Relaxed structures from a DFT study of Sb on Sn's site in free-standing monolayer SnSe (puckered)

They can include metastable forms and reference structures, such as a clean host or a free molecule. Learned potentials proposed many of the starting structures, and made any amorphous part.

A slab (SbSe50Sn49, charge +2, net moment 1 μB), relaxed in r2SCAN+rVV10:
100
Lattice="20.8404 0 0 0 22.4615 0 0 0 19" pbc="T T F"
Sn 0.001 0.01 8.001
Sn 4.173 0.015 8.013
Sn 8.369 4.54 8.048
Sn 16.64 4.542 8.043
Sn 4.244 4.618 8.025
Sn 20.764 4.638 8.034
Sn 0.004 9.035 8.017
Sn 4.17 9.031 8.012
Sn 8.344 9.015 8.029
Sn 12.503 9.02 8.038
Sn 16.663 9.016 8.028
Sn 4.173 13.498 8.008
Sn 8.339 13.503 8.023
Sn 12.505 13.489 8.025
Sn 16.671 13.501 8.019
Sn 20.838 13.499 8.008
Sn 4.173 17.978 8.039
Sn 20.835 17.977 8.034
Sn 12.504 0.04 8.081
Sn 8.343 0.057 8.087
Sn 16.667 0.058 8.075
Sn 12.502 4.53 8.059
Sn 8.343 18 8.064
Sn 12.506 18.023 8.073
Sn 16.668 18.002 8.058
Se 2.085 2.697 8.204
Se 2.084 11.623 8.247
Se 10.427 2.648 8.312
Se 14.58 2.649 8.305
Se 6.258 2.684 8.281
Se 18.754 2.694 8.27
Se 6.244 7.128 8.284
Se 10.418 7.142 8.286
Se 14.589 7.143 8.284
Se 18.769 7.127 8.282
Se 2.085 7.154 8.264
Se 6.26 11.63 8.255
Se 10.422 11.618 8.268
Se 14.588 11.615 8.264
Se 18.751 11.629 8.252
Se 2.083 16.118 8.265
Se 6.26 16.121 8.279
Se 10.422 16.145 8.298
Se 14.59 16.146 8.296
Se 18.748 16.118 8.274
Se 2.087 20.623 8.284
Se 10.408 20.631 8.315
Se 14.603 20.632 8.311
Se 6.233 20.651 8.327
Se 18.778 20.652 8.324
Se 16.694 0.447 10.742
Se 0.063 0.508 10.69
Se 4.106 0.501 10.705
Sb 2.086 2.255 10.734
Se 0.019 4.894 10.711
Se 4.151 4.887 10.702
Se 8.331 4.895 10.733
Se 12.505 4.91 10.736
Se 16.68 4.897 10.728
Se 0.003 9.388 10.701
Se 4.168 9.388 10.696
Se 8.327 9.377 10.712
Se 12.505 9.376 10.726
Se 16.684 9.377 10.71
Se -0.001 13.862 10.695
Se 4.169 13.863 10.694
Se 8.342 13.869 10.709
Se 12.507 13.869 10.709
Se 16.668 13.866 10.705
Se 0.003 18.356 10.714
Se 4.164 18.358 10.718
Se 8.321 18.385 10.747
Se 16.689 18.387 10.742
Se 8.316 0.441 10.755
Se 12.505 0.399 10.755
Se 12.507 18.397 10.75
Sn 2.088 6.795 10.936
Sn 2.086 11.269 10.92
Sn 6.25 11.265 10.928
Sn 10.415 11.255 10.942
Sn 14.595 11.255 10.937
Sn 18.761 11.267 10.924
Sn 2.084 15.731 10.941
Sn 18.754 15.734 10.949
Sn 10.428 2.281 10.999
Sn 14.58 2.285 10.991
Sn 6.299 2.384 10.967
Sn 18.707 2.392 10.953
Sn 6.253 6.771 10.96
Sn 10.429 6.785 10.961
Sn 14.578 6.785 10.959
Sn 18.754 6.781 10.959
Sn 6.254 15.736 10.953
Sn 10.426 15.741 10.967
Sn 14.586 15.74 10.966
Sn 2.082 20.211 10.97
Sn 6.255 20.215 10.999
Sn 18.757 20.215 10.996
Sn 10.425 20.267 10.998
Sn 14.588 20.269 10.993

A slab (SbSe50Sn49, charge +1), relaxed in r2SCAN+rVV10:
100
Lattice="20.8404 0 0 0 22.4615 0 0 0 19" pbc="T T F"
Sn -0.002 0.005 7.979
Sn 4.17 0.008 7.982
Sn 8.375 4.541 8.026
Sn 12.505 4.525 8.048
Sn 16.634 4.541 8.028
Sn 4.249 4.625 8.013
Sn 20.76 4.633 8.017
Sn 0.002 9.04 8.048
Sn 4.169 9.039 8.045
Sn 4.172 17.964 8.043
Sn 20.836 17.964 8.042
Sn 12.504 0.028 8.055
Sn 8.344 0.053 8.055
Sn 16.665 0.054 8.055
Sn 8.347 9.017 8.061
Sn 12.504 9.02 8.073
Sn 16.662 9.018 8.065
Sn 4.174 13.493 8.057
Sn 8.341 13.5 8.074
Sn 12.505 13.488 8.084
Sn 16.669 13.499 8.076
Sn 20.836 13.494 8.058
Sn 8.342 17.99 8.075
Sn 12.505 18.016 8.088
Sn 16.667 17.991 8.075
Se 2.082 2.71 8.197
Se 6.259 2.696 8.275
Se 10.428 2.655 8.318
Se 14.58 2.654 8.316
Se 18.75 2.7 8.272
Se 6.242 7.139 8.313
Se 10.42 7.149 8.325
Se 18.769 7.137 8.312
Se 2.085 7.17 8.302
Se 14.59 7.151 8.325
Se 2.084 11.627 8.319
Se 6.263 11.634 8.328
Se 10.424 11.623 8.34
Se 14.587 11.621 8.34
Se 18.747 11.634 8.329
Se 2.084 16.113 8.319
Se 6.261 16.118 8.331
Se 18.747 16.117 8.332
Se 2.084 20.627 8.292
Se 10.404 20.636 8.334
Se 14.605 20.637 8.333
Se 6.23 20.658 8.334
Se 18.778 20.656 8.333
Se 10.423 16.147 8.353
Se 14.587 16.148 8.354
Se 12.504 0.407 10.726
Se 0.061 0.512 10.665
Se 4.107 0.509 10.669
Se 8.313 0.453 10.72
Se 16.697 0.453 10.72
Sb 2.083 2.256 10.72
Se 0.02 4.897 10.689
Se 4.152 4.897 10.683
Se 8.33 4.897 10.705
Se 12.504 4.905 10.721
Se 16.679 4.897 10.708
Se 0 9.386 10.72
Se 4.17 9.387 10.717
Se 8.326 9.372 10.733
Se 12.504 9.374 10.75
Se 16.683 9.372 10.736
Se 0 13.868 10.729
Se 4.169 13.867 10.727
Se 8.345 13.877 10.746
Se 16.664 13.876 10.748
Se 0.004 18.366 10.712
Se 4.165 18.367 10.713
Se 8.317 18.398 10.749
Se 16.692 18.398 10.749
Se 12.505 13.875 10.755
Se 12.505 18.411 10.756
Sn 6.3 2.39 10.947
Sn 18.706 2.394 10.942
Sn 10.428 2.282 10.991
Sn 14.579 2.282 10.989
Sn 2.087 6.794 10.966
Sn 6.258 6.772 10.981
Sn 10.43 6.772 10.993
Sn 14.578 6.773 10.992
Sn 18.753 6.774 10.981
Sn 10.414 11.24 11.01
Sn 14.594 11.24 11.01
Sn 2.086 11.257 10.991
Sn 6.25 11.253 10.998
Sn 18.76 11.254 10.999
Sn 2.085 15.729 10.992
Sn 6.253 15.731 11.001
Sn 10.425 15.74 11.019
Sn 14.585 15.74 11.021
Sn 18.756 15.731 11.002
Sn 2.084 20.21 10.967
Sn 6.251 20.223 10.994
Sn 18.759 20.223 10.993
Sn 10.42 20.271 11.006
Sn 14.589 20.271 11.005

A slab (SbSe50Sn49, net moment 1 μB), relaxed in r2SCAN+rVV10:
100
Lattice="20.8404 0 0 0 22.4615 0 0 0 19" pbc="T T F"
Sn 0.051 4.449 7.924
Sn 4.118 4.449 7.924
Se 2.084 2.609 7.96
Sn 8.328 4.498 8.037
Sn 16.682 4.498 8.036
Sn 0.004 9.001 8.032
Sn 4.165 9.001 8.032
Sn 8.311 0.034 8.11
Sn 12.505 0.015 8.108
Sn 16.699 0.033 8.11
Sn 0.062 0.093 8.062
Sn 4.109 0.092 8.063
Sn 12.505 4.518 8.067
Sn 8.324 9.014 8.069
Sn 12.506 9.003 8.075
Sn 16.687 9.014 8.069
Sn -0.001 13.518 8.092
Sn 4.171 13.517 8.092
Sn 8.342 13.517 8.111
Sn 12.505 13.521 8.126
Sn 16.668 13.517 8.112
Sn 4.175 18.007 8.116
Sn 8.331 18.028 8.142
Sn 16.678 18.029 8.142
Sn 20.836 18.007 8.116
Sn 12.505 18.037 8.156
Se 6.246 2.619 8.294
Se 18.764 2.618 8.293
Se 10.422 2.653 8.332
Se 14.588 2.652 8.332
Se 2.085 7.13 8.263
Se 6.253 7.149 8.289
Se 10.412 7.141 8.309
Se 14.599 7.141 8.31
Se 18.757 7.149 8.29
Se 2.085 11.654 8.326
Se 6.259 11.652 8.337
Se 18.751 11.652 8.338
Se 10.432 11.649 8.36
Se 14.578 11.649 8.36
Se 2.085 16.145 8.37
Se 6.259 16.144 8.385
Se 18.751 16.145 8.385
Se 10.413 16.17 8.404
Se 14.597 16.17 8.404
Se 2.085 20.641 8.372
Se 10.412 20.625 8.397
Se 14.598 20.625 8.397
Se 6.21 20.674 8.41
Se 18.8 20.674 8.409
Se 0.044 4.824 10.626
Se 4.126 4.824 10.625
Se 8.311 4.89 10.703
Se 12.505 4.916 10.731
Se 16.7 4.889 10.703
Se 0.008 9.372 10.702
Se 4.162 9.373 10.701
Se 8.326 9.373 10.74
Se 12.505 9.359 10.747
Se 16.684 9.374 10.741
Se 12.505 0.427 10.768
Se 0.085 0.499 10.767
Se 4.085 0.499 10.768
Se 8.315 0.452 10.771
Se 16.695 0.451 10.771
Se 0.002 13.877 10.762
Se 4.167 13.877 10.762
Se 8.339 13.875 10.782
Se 12.505 13.893 10.796
Se 16.671 13.875 10.783
Se 0.004 18.38 10.785
Se 4.166 18.38 10.785
Se 8.319 18.408 10.815
Se 12.505 18.406 10.826
Se 16.691 18.408 10.815
Sn 2.085 6.701 10.928
Sn 6.192 6.716 10.943
Sn 18.819 6.716 10.945
Sn 10.416 2.293 11.004
Sn 14.595 2.293 11.004
Sn 6.256 2.372 10.974
Sn 18.755 2.371 10.973
Sn 10.411 6.769 10.972
Sn 14.601 6.768 10.973
Sn 2.085 11.234 10.986
Sn 6.237 11.235 10.998
Sn 10.412 11.229 11.017
Sn 14.599 11.229 11.018
Sn 18.773 11.235 10.998
Sn 2.085 15.741 11.033
Sn 6.25 15.734 11.045
Sn 18.76 15.735 11.045
Sn 2.085 20.24 11.041
Sb 2.086 2.215 11.076
Sn 10.418 15.746 11.06
Sn 14.591 15.747 11.06
Sn 6.249 20.241 11.063
Sn 18.761 20.242 11.062
Sn 10.42 20.276 11.062
Sn 14.59 20.276 11.063

A slab (SbSe50Sn49, net moment 1 μB), relaxed in r2SCAN+rVV10:
100
Lattice="20.8404 0 0 0 22.4615 0 0 0 19" pbc="T T F"
Sn 0.004 0.042 8.037
Sn 8.358 0.015 8.038
Sn 12.509 0.057 8.045
Sn 16.639 4.57 8.049
Sn 4.163 9.029 8.044
Sn 8.3 8.996 8.05
Sn 12.469 9.022 8.024
Sn 16.611 9.065 7.999
Sn 20.824 9.054 8.022
Sn 4.167 13.526 8.006
Sn 8.325 13.525 7.995
Sn 12.457 13.513 7.979
Sn 16.649 13.498 7.978
Sn 20.836 13.513 7.995
Sn 4.167 18.022 8.02
Sn 8.351 18.007 7.994
Sn 12.517 17.993 7.983
Sn 16.669 18 8.004
Sn 20.833 18.003 8.015
Sn 16.672 0.092 8.062
Sn 8.31 4.516 8.098
Sn 12.477 4.54 8.051
Sn 4.187 4.561 8.135
Sn 20.762 4.662 8.075
Sn 4.223 22.459 8.123
Se 14.568 11.632 8.233
Se 18.752 11.646 8.247
Se 10.465 16.107 8.211
Se 14.608 16.136 8.244
Se 18.745 16.132 8.248
Se 6.238 16.154 8.248
Se 6.301 20.567 8.249
Se 10.405 2.662 8.326
Se 14.574 2.685 8.311
Se 18.75 2.725 8.311
Se 6.208 7.115 8.344
Se 10.385 7.147 8.307
Se 2.079 7.183 8.309
Se 14.556 7.161 8.291
Se 18.727 7.195 8.266
Se 10.382 11.633 8.255
Se 2.084 11.651 8.266
Se 6.247 11.662 8.272
Se 2.075 16.149 8.264
Se 2.066 20.64 8.298
Se 10.44 20.632 8.279
Se 14.611 20.669 8.284
Se 18.767 20.683 8.322
Se 2.023 2.703 8.389
Se 6.221 2.654 8.367
Se 12.496 13.881 10.638
Se 16.661 13.876 10.643
Se 8.388 18.311 10.644
Se 8.357 0.382 10.713
Se 12.511 0.418 10.714
Se 16.678 0.469 10.729
Se 20.83 0.464 10.738
Se 12.483 4.926 10.716
Se 16.657 4.946 10.714
Se 20.788 5.018 10.732
Se 4.164 9.432 10.705
Se 8.308 9.408 10.706
Se 12.477 9.421 10.684
Se 16.644 9.431 10.66
Se 20.826 9.432 10.686
Se 4.163 13.91 10.669
Se 8.332 13.927 10.656
Se 20.831 13.892 10.661
Se 4.151 18.395 10.691
Se 12.537 18.373 10.652
Se 16.67 18.381 10.678
Se 20.815 18.358 10.684
Se 4.302 0.176 10.79
Se 4.109 4.905 10.789
Se 8.318 4.907 10.761
Sb 1.893 2.315 10.918
Sn 18.707 6.881 10.945
Sn 2.075 11.301 10.936
Sn 6.242 11.299 10.942
Sn 10.394 11.283 10.929
Sn 14.552 11.305 10.908
Sn 18.727 11.293 10.919
Sn 14.565 15.726 10.912
Sn 18.743 15.748 10.914
Sn 2.073 15.763 10.929
Sn 6.255 15.793 10.918
Sn 10.393 15.814 10.891
Sn 10.411 20.187 10.941
Sn 6.197 20.329 10.945
Sn 14.582 20.259 10.941
Sn 6.237 2.175 11.022
Sn 10.418 2.268 10.988
Sn 14.568 2.308 10.979
Sn 18.712 2.378 10.974
Sn 2.059 6.846 10.98
Sn 6.221 6.757 11.016
Sn 10.391 6.784 10.979
Sn 14.558 6.802 10.96
Sn 2.076 20.235 10.961
Sn 18.736 20.202 10.969

A slab (SbSe50Sn49, net moment 1 μB), relaxed in r2SCAN+rVV10:
100
Lattice="20.8404 0 0 0 22.4615 0 0 0 19" pbc="T T F"
Sn 4.15 0.031 8.03
Sn 16.638 0.008 8.036
Sn 12.488 0.051 8.041
Sn 8.354 4.561 8.041
Sn 4.17 9.043 8.019
Sn 12.526 9.011 8.028
Sn 20.833 9.02 8.045
Sn 8.384 9.055 7.996
Sn 4.159 13.502 7.993
Sn 8.345 13.486 7.976
Sn 12.538 13.502 7.981
Sn 16.67 13.515 8
Sn 20.828 13.516 8.009
Sn 4.161 17.993 8.011
Sn 8.327 17.989 7.999
Sn 12.48 17.983 7.981
Sn 16.646 17.998 7.995
Sn 20.828 18.012 8.018
Sn 8.324 0.084 8.054
Sn 12.519 4.534 8.05
Sn 16.687 4.508 8.1
Sn 20.807 4.554 8.134
Sn 4.231 4.656 8.067
Sn 16.695 8.988 8.055
Sn 20.775 22.449 8.122
Se 6.243 11.635 8.25
Se 10.427 11.621 8.236
Se 6.25 16.122 8.247
Se 10.388 16.127 8.244
Se 14.529 16.098 8.214
Se 18.693 20.56 8.248
Se 6.241 2.718 8.308
Se 10.422 2.678 8.308
Se 14.59 2.656 8.326
Se 14.609 7.137 8.311
Se 18.785 7.107 8.35
Se 2.075 7.175 8.315
Se 6.269 7.186 8.267
Se 10.438 7.151 8.292
Se 2.07 11.641 8.27
Se 14.613 11.622 8.263
Se 18.747 11.652 8.279
Se 2.079 16.138 8.265
Se 18.757 16.144 8.252
Se 2.09 20.629 8.297
Se 14.556 20.626 8.278
Se 6.229 20.674 8.318
Se 10.385 20.663 8.28
Se 18.775 2.646 8.37
Se 2.133 2.696 8.381
Se 8.335 13.868 10.641
Se 12.5 13.872 10.639
Se 16.608 18.302 10.645
Se 12.459 18.367 10.649
Se 4.166 0.449 10.731
Se 12.485 0.41 10.71
Se 16.638 0.375 10.711
Se 8.317 0.46 10.72
Se 8.337 4.936 10.707
Se 12.511 4.916 10.716
Se 4.206 5.012 10.726
Se 4.17 9.424 10.683
Se 8.351 9.421 10.659
Se 12.518 9.412 10.687
Se 16.686 9.398 10.711
Se 20.831 9.425 10.706
Se 4.165 13.884 10.659
Se 16.663 13.92 10.661
Se 20.832 13.902 10.671
Se 4.183 18.347 10.68
Se 0.004 18.386 10.688
Se 8.327 18.372 10.672
Se 20.695 0.163 10.789
Se 0.046 4.896 10.788
Se 16.679 4.897 10.763
Sb 2.267 2.303 10.91
Sn 6.289 6.874 10.945
Sn 2.081 11.293 10.94
Sn 6.268 11.284 10.922
Sn 10.442 11.297 10.91
Sn 14.6 11.273 10.936
Sn 18.754 11.29 10.949
Sn 6.252 15.74 10.913
Sn 10.431 15.716 10.913
Sn 2.083 15.754 10.93
Sn 14.604 15.807 10.894
Sn 18.741 15.786 10.922
Sn 14.586 20.178 10.94
Sn 10.414 20.252 10.937
Sn 18.802 20.321 10.944
Sn 18.762 2.164 11.024
Sn 10.427 2.298 10.975
Sn 14.578 2.259 10.988
Sn 6.281 2.367 10.972
Sn 18.777 6.747 11.021
Sn 2.096 6.838 10.986
Sn 10.435 6.79 10.961
Sn 14.605 6.773 10.983
Sn 2.08 20.224 10.96
Sn 6.261 20.193 10.964

A slab (SbSe50Sn49, net moment 1 μB), relaxed in HSE06:
100
Lattice="20.9809 0 0 0 22.5508 0 0 0 19" pbc="T T F"
Se 2.099 2.623 7.917
Sn 0.062 4.463 7.949
Sn 4.135 4.464 7.949
Sn 8.363 0.041 8.139
Sn 12.589 0.018 8.134
Sn 16.815 0.039 8.14
Sn 0.069 0.107 8.105
Sn 4.127 0.106 8.105
Sn 8.383 4.52 8.07
Sn 12.589 4.54 8.098
Sn 16.795 4.518 8.07
Sn 0.002 9.036 8.063
Sn 4.194 9.037 8.063
Sn 12.589 9.039 8.105
Sn 8.378 9.051 8.098
Sn 16.799 9.05 8.098
Sn -0.001 13.57 8.119
Sn 4.198 13.57 8.119
Sn 8.398 13.571 8.138
Sn 12.589 13.574 8.15
Sn 16.78 13.57 8.138
Sn 4.202 18.081 8.144
Sn 20.975 18.08 8.144
Se 2.099 7.158 8.228
Sn 8.388 18.101 8.164
Sn 12.589 18.113 8.179
Sn 16.79 18.101 8.165
Se 6.289 2.629 8.258
Se 18.889 2.627 8.258
Se 10.492 2.666 8.297
Se 14.686 2.665 8.298
Se 6.297 7.18 8.258
Se 10.481 7.169 8.276
Se 14.696 7.168 8.276
Se 18.88 7.179 8.258
Se 2.099 11.7 8.291
Se 6.301 11.699 8.302
Se 10.502 11.696 8.324
Se 14.675 11.696 8.324
Se 18.877 11.698 8.302
Se 2.098 16.211 8.332
Se 6.3 16.211 8.345
Se 18.877 16.209 8.345
Se 2.098 20.726 8.343
Se 10.482 16.236 8.363
Se 14.695 16.236 8.363
Se 10.482 20.709 8.355
Se 14.695 20.708 8.356
Se 6.25 20.761 8.374
Se 18.928 20.76 8.374
Se 0.044 4.842 10.649
Se 4.151 4.841 10.649
Se 8.362 4.907 10.737
Se 16.814 4.906 10.737
Se 0.007 9.409 10.731
Se 4.19 9.41 10.732
Se 12.588 0.427 10.794
Se 0.097 0.508 10.809
Se 4.102 0.507 10.808
Se 8.371 0.457 10.799
Se 16.806 0.456 10.8
Se 12.588 4.938 10.762
Se 8.383 9.413 10.769
Se 12.588 9.396 10.776
Se 16.794 9.413 10.768
Se 0.001 13.933 10.788
Se 4.196 13.934 10.788
Se 8.395 13.932 10.806
Se 16.782 13.931 10.806
Se 12.589 13.952 10.818
Se 0.002 18.452 10.812
Se 4.195 18.453 10.812
Se 8.375 18.483 10.835
Se 12.589 18.482 10.848
Se 16.803 18.482 10.836
Sn 6.301 2.39 10.935
Sn 18.878 2.388 10.935
Sn 2.098 6.727 10.89
Sn 6.229 6.743 10.911
Sn 18.947 6.743 10.911
Sn 10.48 6.798 10.937
Sn 14.697 6.797 10.938
Sn 2.098 11.279 10.949
Sn 10.486 2.304 10.967
Sn 14.692 2.303 10.967
Sn 6.28 11.283 10.961
Sn 10.481 11.276 10.981
Sn 14.696 11.276 10.981
Sn 18.898 11.282 10.961
Sn 2.098 15.805 10.993
Sn 6.292 15.8 11.004
Sn 10.489 15.812 11.018
Sn 14.689 15.812 11.018
Sn 18.886 15.799 11.004
Sn 2.098 20.319 11.009
Sn 6.295 20.321 11.024
Sn 18.883 20.321 11.024
Sn 10.491 20.361 11.019
Sn 14.687 20.36 11.02
Sb 2.101 2.217 11.083

A slab (SbSe50Sn49, charge -1), relaxed in r2SCAN+rVV10:
100
Lattice="20.8404 0 0 0 22.4615 0 0 0 19" pbc="T T F"
Se 2.471 2.182 7.703
Sn 4.193 22.428 7.716
Sn 20.735 0.016 7.791
Sn 4.241 4.443 7.889
Sn 4.145 18.019 7.905
Sn 20.808 17.986 7.942
Sn 8.41 22.345 7.918
Sn 12.536 0.079 8.028
Sn 8.37 4.564 8.017
Sn 4.146 13.514 8.029
Sn 8.314 13.551 8.036
Sn 12.531 17.892 7.996
Sn 16.657 17.96 8.022
Sn 8.322 18.053 7.957
Sn 16.653 0.12 8.064
Sn 12.515 4.587 8.098
Sn 4.086 9.02 8.103
Sn 8.29 9.023 8.094
Sn 12.445 13.547 8.083
Sn 16.646 13.455 8.097
Sn 20.821 13.491 8.063
Se 6.522 20.332 8.148
Se 1.988 20.663 8.059
Se 6.326 2.664 8.157
Sn 16.677 4.686 8.196
Sn 20.792 9 8.187
Sn 12.489 9.087 8.157
Sn 16.666 9.066 8.176
Se 2.059 16.146 8.215
Se 6.215 16.174 8.197
Se 10.535 20.587 8.225
Se 18.692 20.636 8.207
Se 10.446 2.708 8.27
Se 6.193 7.143 8.27
Se 2.067 11.646 8.34
Se 6.242 11.674 8.304
Se 10.363 11.661 8.34
Se 10.549 16.006 8.27
Se 14.637 16.064 8.322
Se 18.734 16.114 8.267
Se 14.622 20.694 8.266
Se 14.6 2.737 8.36
Se 18.723 2.804 8.419
Se 2.039 7.177 8.441
Se 10.403 7.191 8.358
Se 14.58 11.616 8.38
Se 18.766 11.628 8.401
Se 14.56 7.224 8.459
Se 18.718 7.177 8.581
Sn 0.075 4.484 8.672
Sb 1.727 2.534 10.174
Se 4.36 0.112 10.371
Se 20.821 0.491 10.457
Se 4.107 18.471 10.548
Se 8.368 0.364 10.572
Se 4.039 4.787 10.568
Se 8.472 18.236 10.621
Se 12.571 18.363 10.65
Se 20.834 18.418 10.587
Se 12.493 0.427 10.694
Se 16.644 0.433 10.74
Se 8.284 4.89 10.689
Se 12.518 13.847 10.747
Se 0.014 13.944 10.712
Se 4.158 13.96 10.674
Se 8.285 13.994 10.687
Se 16.686 18.408 10.684
Sn 6.194 2.123 10.8
Se 12.459 4.926 10.773
Se 0.017 9.435 10.849
Se 8.266 9.389 10.754
Se 4.181 9.469 10.757
Se 12.424 9.462 10.816
Se 16.615 9.516 10.826
Se 16.698 13.892 10.757
Sn 2.067 20.367 10.751
Sn 6.176 20.373 10.808
Sn 10.384 2.262 10.919
Se 16.619 4.956 10.879
Sn 6.119 6.656 10.903
Sn 2.083 15.832 10.892
Sn 18.761 15.789 10.94
Sn 6.227 15.871 10.874
Sn 10.362 15.861 10.937
Sn 10.434 20.16 10.891
Sn 18.751 20.249 10.863
Sn 14.587 20.271 10.923
Sn 14.549 2.315 11.006
Sn 18.704 2.281 11.025
Sn 10.341 6.776 11.009
Sn 2.091 11.318 11.014
Sn 6.236 11.321 10.972
Sn 10.338 11.295 11.006
Sn 14.495 11.379 11.049
Sn 14.558 15.702 10.992
Sn 2.085 6.838 11.117
Sn 14.528 6.791 11.11
Sn 18.728 11.306 11.071
Se 20.683 5.228 11.297
Sn 18.601 6.995 11.266

A slab (SbSe50Sn49, charge -1, net moment 2 μB), relaxed in r2SCAN+rVV10:
100
Lattice="20.8404 0 0 0 22.4615 0 0 0 19" pbc="T T F"
Sn 4.099 4.452 7.817
Sn 4.162 9.008 7.84
Sn 8.351 9.046 7.839
Sn 8.347 13.507 7.844
Sn 12.535 13.537 7.846
Sn 16.67 13.532 7.848
Sn 12.485 0.04 7.886
Sn 16.662 0.005 7.869
Sn 0 0.058 7.945
Sn 4.09 0.132 7.871
Sn 8.293 0.056 7.916
Sn 0.092 4.399 7.88
Sn 8.305 4.527 7.874
Sn 12.509 4.535 7.879
Sn 16.718 4.489 7.897
Sn -0.002 8.99 7.851
Sn 12.519 9.006 7.86
Sn 16.716 8.992 7.876
Sn 4.162 13.521 7.85
Sn 20.836 13.536 7.855
Sn 4.174 18.03 7.882
Sn 8.321 18.026 7.871
Sn 12.489 18.001 7.854
Sn 16.67 18.042 7.861
Sn 20.837 18.043 7.871
Se 2.122 2.572 8.016
Se 18.776 2.599 8.15
Se 10.414 2.682 8.133
Se 14.59 2.661 8.131
Se 2.076 7.143 8.095
Se 10.425 7.148 8.11
Se 14.613 7.144 8.115
Se 18.777 7.121 8.139
Se 6.275 7.191 8.077
Se 2.076 11.664 8.096
Se 6.244 11.652 8.089
Se 10.436 11.654 8.091
Se 14.604 11.65 8.1
Se 18.754 11.671 8.1
Se 6.253 16.146 8.113
Se 10.387 16.148 8.102
Se 14.552 16.124 8.077
Se 2.089 16.164 8.112
Se 18.768 16.167 8.099
Se 10.395 20.646 8.141
Se 14.554 20.622 8.119
Se 18.711 20.577 8.077
Se 2.098 20.65 8.137
Se 6.231 2.645 8.156
Se 6.216 20.683 8.201
Se 12.489 0.425 10.546
Se 16.645 0.384 10.538
Se 4.181 4.942 10.501
Se 8.317 4.92 10.529
Se 12.515 4.927 10.54
Se 4.163 9.411 10.504
Se 8.349 9.424 10.502
Se 12.518 9.403 10.516
Se 16.686 9.408 10.532
Se 20.836 9.413 10.511
Se 4.163 13.899 10.515
Se 8.332 13.88 10.507
Se 12.508 13.9 10.503
Se 16.677 13.924 10.507
Se 20.838 13.916 10.516
Se 16.634 18.345 10.508
Se 0.013 18.415 10.535
Se 4.18 18.368 10.548
Se 8.337 18.376 10.543
Se 12.476 18.37 10.521
Se 20.752 0.224 10.61
Se 4.181 0.404 10.596
Se 8.33 0.45 10.579
Se 0.066 4.82 10.563
Se 16.696 4.887 10.553
Sn 6.226 6.818 10.744
Sn 14.608 15.813 10.746
Sn 18.8 2.179 10.815
Sn 6.237 2.336 10.833
Sn 10.415 2.303 10.799
Sn 14.591 2.27 10.791
Sn 2.091 6.746 10.769
Sn 18.842 6.689 10.801
Sn 10.412 6.779 10.773
Sn 14.626 6.769 10.779
Sn 2.079 11.27 10.757
Sn 6.254 11.27 10.753
Sn 10.435 11.286 10.753
Sn 14.603 11.27 10.762
Sn 18.765 11.278 10.763
Sn 10.428 15.742 10.764
Sn 2.085 15.775 10.771
Sn 6.251 15.753 10.772
Sn 18.751 15.795 10.761
Sn 6.268 20.209 10.842
Sn 14.602 20.203 10.781
Sn 2.087 20.272 10.804
Sn 10.421 20.256 10.795
Sn 18.827 20.369 10.767
Sb 2.389 2.224 11.183

A slab (SbSe50Sn49, charge -1), relaxed in r2SCAN+rVV10:
100
Lattice="20.8404 0 0 0 22.4615 0 0 0 19" pbc="T T F"
Se 2.085 2.519 7.688
Sn 0.086 4.366 7.911
Sn 4.084 4.367 7.913
Sn 0.13 0.139 7.957
Sn 4.044 0.138 7.96
Sn 8.284 0.01 8.11
Sn 12.505 0.011 8.117
Sn 16.725 0.01 8.111
Sn 8.307 4.479 8.052
Sn 12.506 4.515 8.086
Sn 16.704 4.478 8.05
Sn 0.014 8.975 8.056
Sn 4.156 8.978 8.058
Sn 8.309 9.008 8.097
Sn 12.506 9.002 8.098
Sn 16.702 9.006 8.096
Sn 0.002 13.531 8.104
Sn 4.169 13.53 8.104
Sn 8.338 13.529 8.125
Sn 12.506 13.543 8.145
Sn 16.673 13.53 8.124
Sn 0.001 18.048 8.113
Sn 4.172 18.045 8.11
Sn 8.315 18.056 8.149
Sn 12.506 18.041 8.158
Sn 16.697 18.059 8.151
Se 6.246 2.588 8.304
Se 18.765 2.586 8.302
Se 10.422 2.653 8.335
Se 14.589 2.653 8.336
Se 2.085 7.104 8.285
Se 6.247 7.141 8.302
Se 10.409 7.143 8.325
Se 14.602 7.143 8.325
Se 18.763 7.139 8.304
Se 2.085 11.667 8.333
Se 6.253 11.66 8.345
Se 18.758 11.662 8.345
Se 10.431 11.665 8.365
Se 14.581 11.665 8.365
Se 2.086 16.168 8.363
Se 6.252 16.163 8.384
Se 10.405 16.178 8.399
Se 14.606 16.179 8.398
Se 18.76 16.165 8.382
Se 2.087 20.647 8.365
Se 10.419 20.619 8.397
Se 14.591 20.618 8.396
Se 6.204 20.67 8.418
Se 18.808 20.671 8.415
Se 0.059 4.756 10.62
Se 4.112 4.759 10.622
Se 0.113 0.456 10.676
Se 4.06 0.454 10.678
Se 8.3 4.875 10.712
Se 12.506 4.916 10.747
Se 16.711 4.873 10.71
Se 0.012 9.373 10.719
Se 4.158 9.373 10.721
Se 8.314 0.431 10.768
Se 12.505 0.427 10.773
Se 16.696 0.43 10.768
Se 8.324 9.383 10.761
Se 12.506 9.369 10.761
Se 16.688 9.383 10.76
Se 0.007 13.9 10.768
Se 4.164 13.899 10.769
Se 8.329 13.893 10.789
Se 12.506 13.912 10.809
Se 16.682 13.894 10.788
Se 0.017 18.405 10.777
Se 4.153 18.403 10.775
Se 8.313 18.417 10.818
Se 12.505 18.402 10.826
Se 16.698 18.418 10.82
Sn 2.085 6.616 10.946
Sn 6.178 2.298 10.983
Sn 10.397 2.28 11.001
Sn 14.613 2.279 11.001
Sn 18.834 2.298 10.981
Sn 6.146 6.662 10.952
Sn 18.866 6.658 10.954
Sn 10.39 6.752 10.982
Sn 14.622 6.75 10.982
Sn 2.084 11.234 10.988
Sn 6.23 11.238 11.002
Sn 10.411 11.24 11.019
Sn 14.602 11.24 11.019
Sn 18.781 11.239 11.001
Sn 2.086 15.776 11.023
Sn 6.244 15.764 11.04
Sn 18.768 15.765 11.038
Sn 10.412 15.771 11.051
Sn 14.599 15.772 11.05
Sn 2.085 20.308 11.055
Sn 6.22 20.27 11.072
Sn 10.411 20.274 11.059
Sn 14.6 20.274 11.058
Sn 18.791 20.274 11.07
Sb 2.086 2.112 11.312
